Relaxed structures: amorphous SiO2/HfO2 with an oxide layer of 75% Li and 25% Be

Each slab has the added oxide between SiO2 below and HfO2 above. Learned potentials melted, quenched and relaxed it. DFT then relaxed only its middle, for up to 12 steps.

A slab (Be2Hf24Li6O101Si24), relaxed in r2SCAN:
157
Lattice="10.5 0 0 0 10.5 0 0 0 27" pbc="T T F"
O 4.413 2.258 5.08
O 3.94 5.146 5.131
O 2.058 3.404 5.269
O 4.41 7.723 5.385
O 2.868 0.084 5.541
O 1.858 6.798 5.54
O 5.436 10.142 5.472
Si 3.628 3.621 5.614
O 9.622 7.086 5.589
O 7.02 7.79 5.746
Si 4.308 0.776 5.829
O 0.536 1.276 5.778
Si 3.434 6.524 5.866
Si 5.616 8.594 6.036
O 0.703 9.109 5.959
O 10.113 3.799 6.11
Si 0.883 2.815 6.199
O 7.891 5.193 6.219
Si 0.564 7.515 6.216
Si 8.194 6.815 6.34
Si 1.424 10.497 6.278
O 8.135 2.381 6.931
Si 8.693 3.921 6.883
O 3.928 3.719 7.203
O 4.317 1.161 7.421
O 3.536 6.479 7.476
O 1.507 2.741 7.715
O 5.439 8.671 7.652
O 0.491 7.145 7.813
O 1.609 0.13 7.9
O 6.822 0.281 7.949
O 8.406 7.182 7.92
Si 7.302 1.797 8.215
Si 4.563 2.6 8.158
O 6.127 2.892 8.256
O 8.848 4.271 8.444
Si 1.221 1.483 8.702
Si 2.523 6.693 8.777
Si 6.03 9.64 8.803
Si 9.74 7.282 8.859
O 10.145 1.473 9.015
O 2.274 8.109 9.443
O 10.076 8.653 9.534
O 2.182 5.413 9.567
O 4.112 2.686 9.671
O 4.834 10.166 9.746
O 7.802 1.875 9.75
O 7.092 8.908 9.792
Si 8.868 4.714 9.998
O 9.763 6.069 9.983
Be 1.018 8.808 10.116
O 1.887 1.637 10.183
Si 9.289 1.848 10.317
O 7.444 4.965 10.685
Si 3.254 2.165 10.899
O 9.602 3.421 10.861
Li 1.33 5.834 11.127
Si 7.195 8.737 11.414
Si 4.666 10.095 11.362
O 9.444 0.884 11.537
O 0.849 9.482 11.479
O 4.001 1.015 11.771
O 6.697 7.246 11.77
O 3.676 8.943 11.825
O 5.052 5.168 11.918
Si 6.609 5.639 11.944
O 3.099 3.342 11.986
O 8.673 8.948 12.007
O 6.146 9.854 12.012
Si 9.979 9.953 12.133
Be 10.343 3.539 12.5
O 0.316 4.949 12.604
O 2.344 6.918 12.672
Si 4.216 4.154 12.904
Si 3.075 8.276 13.167
O 7.305 5.212 13.332
O 0.019 2.504 13.564
O 5.309 3.279 13.702
O 10.138 10.3 13.707
Hf 1.399 5.778 13.975
Li 1.749 1.637 14.124
O 3.279 4.8 14.051
Li 8.843 6.148 14.101
O 2.01 9.136 14.071
O 4.211 8.194 14.321
O 0.013 7.172 14.421
Li 5.699 1.588 14.573
O 7.73 2.43 14.895
Hf 9.468 1.588 14.992
Hf 6.708 4.193 15.072
Hf 0.2 8.985 15.271
O 2.369 2.635 15.55
O 4.688 0.409 15.705
O 8.283 5.298 15.742
Hf 3.399 9.385 15.785
O 8.916 10.227 15.761
O 1.439 0.173 15.885
O 5.227 5.474 15.898
O 1.742 5.3 15.955
Hf 3.583 4.112 16.242
O 5.476 2.952 16.362
O 1.7 8.226 16.632
O 10.223 2.303 16.71
O 9.64 7.953 16.892
O 4.272 8.265 17.126
Hf 1.652 1.698 17.185
Hf 8.529 6.301 17.413
O 7.109 7.856 17.41
Hf 4.948 1.346 17.467
Hf 1.532 6.463 17.51
Hf 5.337 6.732 17.504
Hf 8.415 9.55 17.52
O 3.343 2.795 17.801
O 3.159 0.199 17.917
O 3.369 5.59 17.923
O 6.765 0.26 17.965
O 10.327 5.496 18.033
Li 1.442 9.538 17.961
Li 8.977 2.566 18.142
O 6.854 5.34 18.092
O 10.235 10.348 18.109
O 1.549 1.453 19.649
O 5.05 1.451 19.646
O 8.551 1.45 19.647
O 1.549 6.703 19.656
O 5.049 6.702 19.651
O 8.554 6.7 19.654
O 1.551 4.178 19.849
O 5.05 4.177 19.847
O 8.553 4.175 19.846
O 1.552 9.426 19.846
O 5.052 9.425 19.843
O 8.555 9.424 19.846
Hf 3.302 0.04 20.131
Hf 6.804 0.038 20.131
Hf 10.303 0.04 20.133
Hf 3.301 5.292 20.139
Hf 6.802 5.289 20.137
Hf 10.302 5.291 20.14
Hf 1.551 2.704 21.235
Hf 5.051 2.701 21.232
Hf 8.552 2.701 21.233
Hf 1.552 7.956 21.239
Hf 5.052 7.954 21.235
Hf 8.554 7.953 21.237
O 3.304 1.409 21.602
O 6.801 1.409 21.6
O 10.299 1.408 21.605
O 3.307 6.66 21.611
O 6.799 6.661 21.606
O 10.3 6.658 21.615
O 3.3 3.85 21.662
O 6.801 3.85 21.66
O 10.302 3.849 21.662
O 3.301 9.102 21.659
O 6.803 9.102 21.658
O 10.304 9.1 21.662

A slab (Be2Hf24Li6O101Si24), relaxed in r2SCAN:
157
Lattice="10.5 0 0 0 10.5 0 0 0 28" pbc="T T F"
O 0.461 9.756 5.439
O 0.655 1.933 5.544
O 9.621 7.134 5.634
O 3.019 0.403 5.872
O 9.746 4.379 5.938
Si 1.363 0.512 6.048
Si 9.87 8.713 6.133
O 8.379 9.39 6.122
Si 10.28 2.947 6.529
Si 9.252 5.818 6.582
O 5.738 10.232 6.552
Si 4.124 10.233 6.929
O 7.651 5.815 6.987
O 3.642 8.702 6.99
O 8.962 2.128 7.067
O 4.944 6.432 7.066
Si 7.14 9.61 7.179
O 2.16 6.698 7.528
O 0.056 8.493 7.585
O 1.25 0.537 7.665
Si 3.674 7.267 7.701
O 0.745 3.134 7.845
Si 6.43 6.566 7.78
O 6.796 8.162 7.843
O 10.139 5.967 7.938
Si 0.728 7.141 8.181
O 7.773 0.113 8.293
O 4.055 0.388 8.423
Si 8.644 1.46 8.519
Si 0.999 1.764 8.701
O 6.143 5.999 9.302
O 3.961 7.389 9.296
O 10.075 1.311 9.362
O 7.794 2.457 9.423
O 4.41 3.008 9.612
Si 3.801 1.413 9.652
O 2.199 1.733 9.749
O 0.816 7.246 9.804
Li 6.253 2.026 10.192
Si 4.978 6.585 10.263
Li 8.627 3.875 10.353
O 4.646 0.886 10.859
O 9.789 5.25 10.942
O 4.304 5.323 10.994
Si 4.318 3.722 11.086
Si 0.038 6.629 11.101
O 5.565 7.567 11.382
O 9.48 7.758 11.692
O 2.949 3.325 11.828
O 1.982 9.843 11.928
O 5.602 3.185 11.987
Be 0.757 0.184 12.255
O 8.221 3.238 12.334
O 1.186 6.467 12.317
Li 5.136 1.068 12.513
Li 9.36 1.708 12.482
O 7.332 9.155 12.536
O 0.881 1.7 12.573
Li 9.399 4.591 12.606
O 9.782 10.241 12.557
Si 5.842 8.484 12.654
Si 8.955 8.883 12.699
O 4.697 9.661 12.744
Si 1.953 2.807 12.975
Si 6.84 3.675 13.01
Si 3.063 9.454 12.999
O 6.657 5.203 13.392
O 1.053 4.066 13.47
O 3.006 7.933 13.512
Si 1.021 5.66 13.686
O 9.937 5.823 14.126
O 5.792 7.744 14.106
O 2.969 2.419 14.212
O 9.019 8.271 14.289
O 6.691 2.733 14.364
O 2.749 10.37 14.352
Be 6.305 6.184 14.533
Li 7.133 8.969 14.936
O 7.742 0.284 15.021
O 5.05 0.927 14.998
O 1.919 6.009 15.011
Si 3.442 1.138 15.065
Si 9.172 6.874 15.09
Si 6.609 1.399 15.237
Hf 3.533 7.319 15.259
O 5.017 5.946 15.502
O 7.731 6.258 15.541
O 2.883 8.824 16.544
O 2.888 1.195 16.604
O 9.946 6.72 16.565
O 6.866 1.59 16.834
O 7.052 8.924 16.776
O 10.23 1.215 16.918
O 3.172 3.893 16.89
O 10.165 4.103 16.885
O 10.148 9.257 16.853
O 6.624 4.281 17.099
Hf 8.441 10.451 17.123
Hf 1.467 5.053 17.227
O 3.127 6.418 17.21
Hf 1.343 10.334 17.202
Hf 4.772 5.09 17.326
Hf 8.438 5.117 17.271
Hf 3.244 2.399 18.411
Hf 10.159 2.561 18.411
Hf 10.094 7.877 18.405
Hf 6.585 2.643 18.52
Hf 3.252 8.015 18.473
Hf 6.601 8.171 18.535
O 1.44 3.609 18.649
O 8.448 3.684 18.725
O 5.146 6.527 18.745
O 8.352 6.484 18.732
O 1.412 8.951 18.693
O 4.862 9.073 18.659
O 1.503 1.078 18.837
O 8.385 1.172 18.841
O 4.827 3.726 18.828
O 1.102 6.32 18.775
O 8.475 9.074 18.818
O 4.913 1.283 18.886
O 3.157 2.292 20.536
O 6.658 2.293 20.537
O 10.16 2.291 20.539
O 3.16 7.543 20.535
O 6.662 7.544 20.534
O 10.162 7.544 20.533
O 3.16 5.016 20.732
O 6.657 5.016 20.732
O 10.156 5.016 20.733
O 3.159 10.265 20.73
O 6.661 10.268 20.731
O 10.159 10.264 20.733
Hf 1.409 0.879 21.021
Hf 4.91 0.88 21.019
Hf 8.411 0.881 21.022
Hf 1.408 6.129 21.017
Hf 4.909 6.131 21.018
Hf 8.407 6.129 21.019
Hf 3.158 3.543 22.121
Hf 6.656 3.543 22.121
Hf 10.158 3.543 22.123
Hf 3.159 8.794 22.119
Hf 6.66 8.794 22.119
Hf 10.159 8.791 22.12
O 1.409 2.248 22.494
O 4.908 2.247 22.491
O 8.41 2.249 22.494
O 1.408 4.689 22.544
O 4.908 4.689 22.546
O 8.405 4.689 22.547
O 1.408 7.498 22.488
O 4.911 7.499 22.489
O 8.409 7.498 22.49
O 1.41 9.939 22.547
O 4.908 9.939 22.543
O 8.408 9.94 22.548

A slab (Be2Hf24Li6O101Si24), relaxed in r2SCAN:
157
Lattice="10.5 0 0 0 10.5 0 0 0 27" pbc="T T F"
O 3.448 8.718 5.018
O 6.03 9.548 5.148
O 0.634 7.739 5.173
O 8.596 8.468 5.507
O 4.009 0.845 5.614
Si 2.166 7.961 5.744
Si 4.506 9.771 5.729
O 7.993 0.663 5.779
O 9.42 3.087 5.898
Si 7.485 9.611 5.921
O 9.349 5.873 5.99
O 2.666 6.396 5.97
O 3.148 3.468 6.082
Si 9.773 7.464 6.062
O 10.472 0.589 6.164
Si 9.185 1.55 6.458
Si 3.411 1.947 6.677
Si 9.834 4.478 6.703
Si 2.521 4.906 6.678
O 0.948 4.583 6.852
O 1.863 9.152 6.858
Si 1.078 0.036 7.22
O 2.069 1.305 7.335
O 4.611 9.432 7.327
O 7.209 9.273 7.484
O 10.144 7.732 7.639
O 4.399 2.02 7.975
O 3.348 5.159 8.036
O 8.902 1.745 8.058
O 9.188 4.302 8.192
Si 5.838 8.989 8.282
O 0.243 10.16 8.56
O 5.655 7.423 8.67
O 5.574 4.484 8.752
Si 9.671 8.267 9.091
Si 9.26 2.921 9.15
Si 4.755 3.092 9.177
O 8.493 7.103 9.268
O 0.269 2.308 9.531
Si 5.527 5.973 9.465
Si 2.923 5.082 9.629
O 8.787 9.488 9.752
O 6.194 9.615 9.773
Si 0.673 0.777 9.891
O 3.293 3.536 9.898
O 2.215 0.568 10.096
O 1.434 5.46 10.124
O 0.356 7.852 10.164
O 4.076 6.068 10.254
O 5.442 2.37 10.389
O 8.386 3.076 10.417
O 6.71 5.772 10.582
Li 3.031 9.591 10.595
Li 5.832 0.727 10.725
Si 8.091 6.588 10.725
Si 7.535 9.387 10.739
Li 3.453 1.592 10.989
Si 0.468 6.453 10.996
Li 6.836 3.306 11.144
O 10.395 0.33 11.28
O 9.449 5.935 11.345
O 4.452 10.469 11.549
O 7.621 7.963 11.574
O 7.417 0.118 11.803
O 1.218 6.705 12.411
O 2.886 8.759 12.433
Si 0.228 0.155 12.84
Si 4.232 9.612 12.839
O 7.139 2.461 13.111
Si 7.683 0.939 13.205
O 1.528 0.924 13.342
Si 1.672 8.027 13.254
O 0.414 9.073 13.271
O 6.799 5.228 13.39
O 5.422 8.628 13.437
Be 7.692 3.953 13.503
O 9.309 0.686 13.644
O 9.048 4.036 14.13
O 4.185 0.12 14.155
Hf 6.551 6.965 14.176
Li 5.261 2.556 14.261
O 7.015 0.215 14.504
O 2.32 7.503 14.618
O 3.33 2.922 14.744
Li 1.908 5.108 14.705
Be 5.615 9.93 14.706
Hf 2.511 1.091 15.112
O 8.127 7.51 15.13
O 5.396 6.486 15.732
O 0.529 1.35 15.786
Hf 9.164 0.637 15.94
O 0.87 4.053 16.045
Hf 9.304 4.335 15.985
O 5.229 9.152 15.987
O 5.54 2.653 16.119
O 10.03 6.3 16.231
O 9.783 9.151 16.206
O 2.987 5.65 16.309
Hf 3.535 7.757 16.265
O 2.407 9.698 16.273
O 8.549 2.442 16.578
Hf 3.701 3.68 16.637
Si 9.054 7.638 16.59
O 7.63 4.91 16.933
O 2.758 1.889 17.031
O 7.631 0.278 17.268
O 7.623 7.727 17.525
Hf 6.627 2.168 17.598
Hf 0.93 2.545 17.608
Hf 1.24 5.68 17.605
Hf 6.227 6.003 17.595
Hf 0.902 9.293 17.602
O 2.126 7.601 17.698
Hf 6.233 9.404 17.675
O 10.414 0.637 18.061
O 5.281 0.68 18.129
O 5.148 4.261 18.059
O 4.927 7.694 18.075
O 10.098 7.738 18.101
O 2.32 4.065 18.171
O 10.183 4.187 18.15
O 0.943 2.43 19.743
O 6.193 2.42 19.744
O 0.946 5.918 19.738
O 6.195 5.922 19.741
O 0.945 9.421 19.742
O 6.196 9.416 19.743
O 3.668 2.42 19.936
O 8.916 2.424 19.934
O 3.67 5.919 19.934
O 8.919 5.922 19.931
O 3.67 9.419 19.934
O 8.921 9.425 19.936
Hf 4.784 0.669 20.227
Hf 10.034 0.675 20.226
Hf 4.785 4.171 20.226
Hf 10.037 4.173 20.224
Hf 4.788 7.669 20.227
Hf 10.037 7.671 20.222
Hf 2.2 2.421 21.325
Hf 7.45 2.422 21.327
Hf 2.201 5.919 21.322
Hf 7.453 5.92 21.324
Hf 2.201 9.418 21.324
Hf 7.451 9.419 21.325
O 0.907 0.677 21.696
O 3.347 0.668 21.749
O 6.157 0.67 21.697
O 0.908 4.177 21.7
O 6.159 4.174 21.697
O 8.601 4.172 21.75
O 0.909 7.67 21.694
O 6.16 7.671 21.7
O 8.601 7.67 21.746
O 8.598 0.673 21.752
O 3.35 4.17 21.75
O 3.35 7.669 21.75

A slab (Be2Hf24Li6O101Si24), relaxed in r2SCAN:
157
Lattice="10.5 0 0 0 10.5 0 0 0 27" pbc="T T F"
O 6.463 9.793 5.108
O 0.962 0.732 5.162
O 8.982 10.395 5.169
O 8.366 7.775 5.346
O 3.79 0.089 5.39
O 9.45 2.54 5.41
O 7.145 3.904 5.489
O 9.337 5.275 5.719
Si 7.912 9.303 5.687
Si 9.97 1.032 5.769
O 4.889 5.607 5.792
O 4.597 8.189 5.836
Si 5.062 9.721 5.946
Si 2.286 0.317 6.026
O 4.737 3.018 6.032
Si 8.681 3.822 6.057
Si 5.747 4.28 6.224
Si 9.066 6.73 6.401
Si 4.341 6.861 6.697
O 0.046 7.358 6.731
O 1.889 9.407 6.737
O 2.49 1.681 6.899
O 2.732 6.909 7.043
Si 3.699 2.698 7.222
Si 1.471 7.931 7.295
O 7.829 9.237 7.321
O 9.979 0.842 7.385
O 5.452 10.163 7.485
O 8.748 3.639 7.677
O 8.011 6.479 7.661
O 3.157 4.156 7.762
O 6.177 4.528 7.775
O 5.326 6.929 8.007
O 4.516 2.015 8.441
O 0.675 4.201 8.401
Si 6.609 5.971 8.381
Si 6.807 9.943 8.375
O 7.705 0.755 8.804
Si 9.319 0.821 8.861
O 1.168 8.092 8.863
Si 9.718 3.721 8.97
Si 2.161 4.131 9.045
Li 4.373 9.214 9.264
O 9.772 2.206 9.602
O 6.264 9.158 9.622
O 9.982 10.057 9.699
O 2.395 2.706 9.8
Si 3.834 1.91 9.924
O 6.992 6.17 9.951
Si 0.101 8.539 9.994
O 9.213 4.794 10.059
O 2.558 5.315 10.073
O 3.537 0.378 10.25
O 9.429 7.448 10.234
Si 8.513 6.137 10.666
O 4.737 2.625 11.038
Li 6.048 7.938 10.964
O 3.855 8.597 11.149
O 1.082 8.824 11.244
Li 0.556 0.375 11.301
Be 4.29 10.095 11.33
Si 2.63 5.253 11.711
Si 2.492 8.355 12.01
O 1.431 4.257 12.149
O 5.36 0.196 12.165
O 8.273 6.104 12.242
O 4.038 4.737 12.302
O 2.37 6.742 12.273
Si 5.026 3.427 12.415
O 6.566 3.868 12.479
O 7.025 8.574 12.5
Si 6.585 10.096 12.919
O 0.106 0.404 13.023
O 7.927 0.527 12.997
O 9.559 3.887 13.314
O 2.492 9.085 13.411
Si 0.636 4.152 13.563
Hf 7.817 4.718 13.708
Si 9.279 0.158 13.826
O 4.756 2.615 13.805
Li 1.82 0.262 13.884
O 6.222 6.172 14.312
O 0.958 5.527 14.379
Li 2.274 7.416 14.373
Hf 7.433 7.834 14.358
O 1.193 2.94 14.487
O 9.165 9.116 14.528
O 6.272 9.734 14.499
O 8.706 6.364 14.936
O 9.382 0.907 15.304
O 7.045 3.542 15.537
Hf 5.242 2.607 15.698
O 1.361 0.579 15.829
O 3.71 7.537 15.801
O 4.244 0.746 15.854
O 4.216 4.357 15.867
Hf 0.126 2.335 16.038
O 9.705 4.109 16.024
Hf 10.399 6.045 15.995
O 0.845 7.841 15.962
Hf 5.255 6.199 16.103
O 6.543 7.969 16.3
Hf 10.493 9.643 16.272
Hf 5.658 9.859 16.422
O 6.832 0.758 17.008
Hf 2.789 0.694 17.33
Hf 8.13 4.217 17.33
O 1.557 5.738 17.25
O 1.636 2.58 17.382
Hf 2.893 4.223 17.436
O 6.61 5.489 17.366
Hf 2.522 7.651 17.373
O 9.075 2.288 17.749
O 4.184 2.509 17.742
O 1.593 9.491 17.673
O 9.227 9.879 17.723
Be 8.23 0.79 17.829
O 9.247 5.914 17.77
Li 7.592 7.128 17.761
O 4.158 9.488 17.804
O 3.998 6.022 17.88
O 2.868 0.722 19.475
O 8.121 0.728 19.461
O 2.869 4.211 19.482
O 8.121 4.223 19.461
O 2.871 7.71 19.475
O 8.123 7.721 19.459
O 0.146 0.724 19.671
O 5.392 0.723 19.659
O 0.147 4.222 19.674
O 5.394 4.221 19.664
O 0.149 7.724 19.666
O 5.395 7.72 19.655
Hf 9.532 5.974 19.949
Hf 4.274 2.471 19.961
Hf 9.531 2.474 19.953
Hf 4.277 5.97 19.96
Hf 4.278 9.47 19.952
Hf 9.533 9.473 19.95
Hf 6.862 0.724 21.044
Hf 6.866 4.224 21.046
Hf 6.865 7.723 21.041
Hf 1.614 0.72 21.062
Hf 1.612 4.218 21.066
Hf 1.614 7.719 21.06
O 2.905 2.464 21.439
O 8.152 2.477 21.418
O 2.904 5.968 21.434
O 8.153 5.977 21.413
O 2.905 9.465 21.423
O 8.153 9.474 21.411
O 0.462 2.471 21.49
O 5.713 2.473 21.48
O 0.461 5.974 21.486
O 5.714 5.977 21.48
O 0.463 9.471 21.487
O 5.714 9.473 21.474

A slab (Be2Hf24Li6O101Si24), relaxed in r2SCAN:
157
Lattice="10.5 0 0 0 10.5 0 0 0 28" pbc="T T F"
O 3.967 4.629 5.347
O 3.258 1.998 5.582
O 1.226 3.705 5.638
O 4.621 7.228 5.68
Si 2.859 3.557 5.942
O 6.643 5.344 6.01
Si 5.016 5.669 6.094
O 6.356 9.007 6.344
O 9.648 1.973 6.41
O 9.304 4.615 6.39
O 8.404 7.239 6.448
O 3.869 9.921 6.398
Si 10.417 3.417 6.62
Si 4.815 8.59 6.614
O 8.76 9.915 6.571
Si 3.644 0.997 6.829
Si 8.084 5.656 6.774
Si 7.81 8.662 6.976
Si 8.967 0.831 7.359
O 5.014 1.647 7.417
O 2.965 3.715 7.553
O 4.716 5.544 7.671
O 7.546 1.38 7.917
O 2.458 1.23 7.971
O 0.539 3.223 8.139
O 4.599 8.04 8.143
O 2.336 6.853 8.327
O 8.011 5.58 8.403
Si 2.073 2.758 8.505
Si 6.07 1.26 8.564
Si 3.93 6.607 8.569
O 7.625 8.585 8.609
O 9.85 0.458 8.653
O 5.637 10.237 8.933
O 10.43 6.488 9.127
O 0.984 8.976 9.219
Si 1.226 7.385 9.421
Si 8.95 5.833 9.694
Si 6.795 9.411 9.721
O 5.622 2.171 9.816
Si 0.323 10.336 9.855
O 2.392 3.112 9.996
O 4.78 6.384 10.013
Li 3.812 10.162 9.957
O 7.533 0.196 10.329
O 1.685 0.533 10.461
O 9.357 4.498 10.516
O 7.769 6.595 10.57
O 6.104 8.482 10.829
Si 6.153 6.824 10.868
O 1.875 7.092 10.865
O 9.842 10.183 11.136
O 6.932 3.894 11.172
Si 5.707 2.867 11.281
Si 2.748 3.413 11.524
Si 8.512 0.506 11.608
O 4.344 3.721 11.602
O 8.815 2.11 11.695
Si 8.477 3.735 11.693
O 3.942 0.004 11.806
Si 2.367 0.487 12.039
O 1.929 4.693 12.019
Si 1.755 6.285 12.272
O 2.458 2.118 12.432
O 5.931 6.384 12.393
O 5.869 1.869 12.529
O 7.702 10.32 12.818
O 0.34 6.623 12.922
O 1.552 10.1 13.003
O 8.621 4.463 13.08
O 2.874 6.765 13.312
Hf 5.535 10.476 13.291
Li 4.419 2.814 13.794
Hf 4.73 6.537 13.902
Be 8.31 5.5 14.139
O 4.725 8.65 14.08
Li 2.231 8.917 14.139
Li 8.119 8.922 14.149
O 8.759 7.04 14.314
Si 10.362 6.819 14.476
O 4.393 1.071 14.598
O 4.719 4.575 14.67
O 6.616 10.041 15.051
O 10.481 5.356 15.244
O 0.794 7.927 15.217
O 7.717 4.883 15.482
Li 7.194 1.248 15.699
O 5.655 6.782 15.668
O 2.452 10.2 15.798
Si 3.641 0.771 16.031
Hf 5.407 8.842 16.106
Hf 5.896 4.687 16.244
Li 1.596 5.224 16.424
O 3.155 2.177 16.688
Hf 9.337 4.539 16.748
O 6.509 2.766 16.836
O 9.843 2.671 16.908
O 3.222 7.865 16.924
O 4.746 0.065 17.029
Hf 1.329 8.967 16.96
O 6.964 8.485 17.308
O 9.786 8.467 17.335
O 2.91 4.88 17.846
O 0.302 5.433 17.777
O 0.745 0.102 17.946
Be 8.355 9.188 17.89
O 5.364 5.606 17.999
O 8.194 0.321 18.117
O 8.274 5.775 18.092
Hf 3.055 3.022 18.433
Hf 10.081 1.539 18.518
Hf 3.361 6.75 18.53
Hf 6.739 1.77 18.567
Hf 6.677 6.98 18.66
Hf 9.99 6.971 18.657
O 1.458 7.785 18.889
O 1.225 2.729 19.132
O 4.915 2.703 19.129
O 8.295 2.794 19.136
O 4.889 7.922 19.151
O 8.334 8.165 19.248
O 3.102 1.549 20.771
O 10.098 1.549 20.766
O 6.599 1.551 20.769
O 3.102 6.799 20.769
O 6.595 6.8 20.771
O 10.1 6.798 20.767
O 3.103 4.076 20.962
O 6.597 4.077 20.964
O 10.102 4.074 20.962
O 3.103 9.326 20.963
O 6.598 9.328 20.961
O 10.1 9.326 20.962
Hf 1.352 2.96 21.25
Hf 1.35 8.211 21.248
Hf 4.85 2.959 21.254
Hf 8.349 2.96 21.251
Hf 4.851 8.209 21.252
Hf 8.349 8.211 21.251
Hf 3.103 0.295 22.354
Hf 6.601 0.296 22.353
Hf 10.101 0.298 22.351
Hf 3.102 5.546 22.353
Hf 6.599 5.545 22.355
Hf 10.101 5.546 22.35
O 1.347 1.591 22.724
O 4.854 1.59 22.729
O 8.352 1.59 22.726
O 1.347 6.84 22.72
O 4.85 6.839 22.727
O 8.352 6.837 22.721
O 1.353 4.398 22.777
O 4.848 4.395 22.785
O 8.35 4.396 22.777
O 1.353 9.65 22.775
O 4.851 9.647 22.78
O 8.349 9.648 22.777

A slab (Be2Hf24Li6O101Si24), relaxed in r2SCAN:
157
Lattice="10.5 0 0 0 10.5 0 0 0 28" pbc="T T F"
O 2.502 4.258 5.373
O 5.231 5.897 5.595
O 10.445 3.09 5.792
Si 3.899 4.96 6.023
O 7.493 2.953 6.217
O 7.966 6.501 6.252
Si 1.437 3.488 6.386
O 4.702 3.563 6.351
Si 9.06 3.06 6.732
Si 6.396 6.218 6.739
O 0.376 6.528 6.765
O 3.147 6.063 6.995
O 2.119 2.193 7.05
Si 6.14 3.351 7.099
Si 9.309 6.097 7.135
O 9.16 4.525 7.376
O 5.918 7.503 7.595
O 1.319 4.409 7.746
O 6.425 4.864 7.676
Si 1.668 5.991 7.686
O 9.894 9.305 7.691
O 9.197 1.808 7.765
Li 8.491 10.461 7.815
O 5.834 2.175 8.169
O 5.696 10.062 8.334
O 3.481 0.656 8.415
Si 2.323 1.757 8.603
O 9.209 6.753 8.583
Si 5.029 0.92 8.834
Si 9.34 8.365 8.792
Si 6.169 8.598 8.755
O 7.749 8.847 8.946
O 0.892 1.212 9.124
Si 9.854 1.72 9.248
O 1.892 6.64 9.165
O 2.978 2.726 9.76
O 9.935 3.24 9.857
O 8.947 0.74 10.111
O 5.514 8.172 10.167
O 10.304 8.275 10.183
Si 0.887 7.043 10.425
O 4.997 1.141 10.453
O 0.173 5.67 10.767
Si 3.719 2.046 11.055
Si 10.097 4.211 11.127
Li 7.355 0.591 11.201
Li 9.294 9.668 11.3
Li 3.857 8.059 11.36
O 7.136 6.599 11.477
Si 6.491 8.098 11.562
O 1.847 7.578 11.66
O 7.502 9.3 11.692
O 2.642 1.12 11.832
O 8.656 4.466 11.795
O 4.403 3.171 11.955
O 0.62 3.566 12.225
Si 7.633 5.472 12.539
O 5.269 8.141 12.619
O 6.418 4.477 12.971
Si 5.418 3.27 13.229
Si 2.173 0.6 13.322
Si 1.651 8.07 13.254
O 2.465 9.495 13.291
O 6.051 1.783 13.475
Si 0.419 3.98 13.793
O 0.148 8.187 13.768
O 0.688 0.821 13.869
O 8.124 6.241 13.859
O 0.217 5.544 13.956
O 2.605 7.089 14.137
Be 5.438 8.377 14.095
O 3.195 1.405 14.313
O 8.044 0.468 14.41
O 9.659 3.16 14.377
O 4.491 3.687 14.482
O 1.837 3.709 14.647
Si 6.477 0.722 14.676
O 5.642 9.772 14.751
Si 3.21 2.868 14.987
O 5.135 7.162 15.025
Hf 9.696 6.867 15.075
Hf 9.656 1.315 15.199
Li 6.784 5.996 15.285
Si 3.587 6.954 15.405
O 5.964 1.235 16.142
Li 8.978 3.837 16.15
O 7.242 4.484 16.291
O 8.015 7.343 16.252
O 3.228 5.707 16.38
O 3.36 8.188 16.526
O 0.392 2.677 16.613
O 3.205 2.917 16.601
O 10.34 5.418 16.628
O 0.348 7.928 16.57
O 8.451 1.908 16.713
O 3.18 0.183 16.762
O 10.144 10.483 16.846
Hf 5.058 9.893 16.901
Hf 1.585 4.358 17.001
Hf 1.505 9.571 17.178
O 7.15 9.734 17.392
Be 8.774 9.913 17.824
Hf 7.192 7.701 18.022
Hf 7.004 4.665 18.121
O 5.563 6.154 18.117
Hf 7.002 1.545 18.152
Hf 10.37 6.838 18.247
Hf 3.232 1.677 18.255
Hf 10.179 1.788 18.271
Hf 3.601 6.929 18.273
O 5.059 0.713 18.432
O 1.744 5.876 18.423
O 1.495 0.649 18.522
O 8.473 6.083 18.544
O 5.094 8.527 18.507
O 5.637 3.229 18.645
O 9.023 8.546 18.637
O 1.8 3.245 18.713
O 8.609 3.281 18.741
O 1.87 8.422 18.718
O 8.672 0.581 18.876
O 0.018 2.053 20.347
O 3.515 2.053 20.347
O 7.017 2.056 20.346
O 0.019 7.304 20.349
O 3.517 7.304 20.35
O 7.02 7.305 20.349
O 0.024 4.581 20.543
O 3.522 4.58 20.543
O 7.023 4.582 20.541
O 0.022 9.829 20.543
O 3.521 9.829 20.543
O 7.022 9.831 20.54
Hf 1.772 3.465 20.833
Hf 5.272 3.467 20.83
Hf 8.772 3.467 20.831
Hf 1.771 8.716 20.834
Hf 5.271 8.717 20.832
Hf 8.771 8.717 20.833
Hf 0.022 0.802 21.931
Hf 3.522 0.803 21.931
Hf 7.023 0.803 21.929
Hf 0.024 6.052 21.933
Hf 3.524 6.05 21.933
Hf 7.024 6.052 21.932
O 1.768 2.095 22.306
O 5.269 2.097 22.302
O 8.769 2.097 22.302
O 1.769 7.345 22.308
O 5.27 7.346 22.304
O 8.772 7.346 22.306
O 1.775 4.904 22.358
O 5.275 4.905 22.357
O 8.773 4.905 22.356
O 1.773 10.154 22.357
O 5.274 10.155 22.356
O 8.772 10.155 22.356
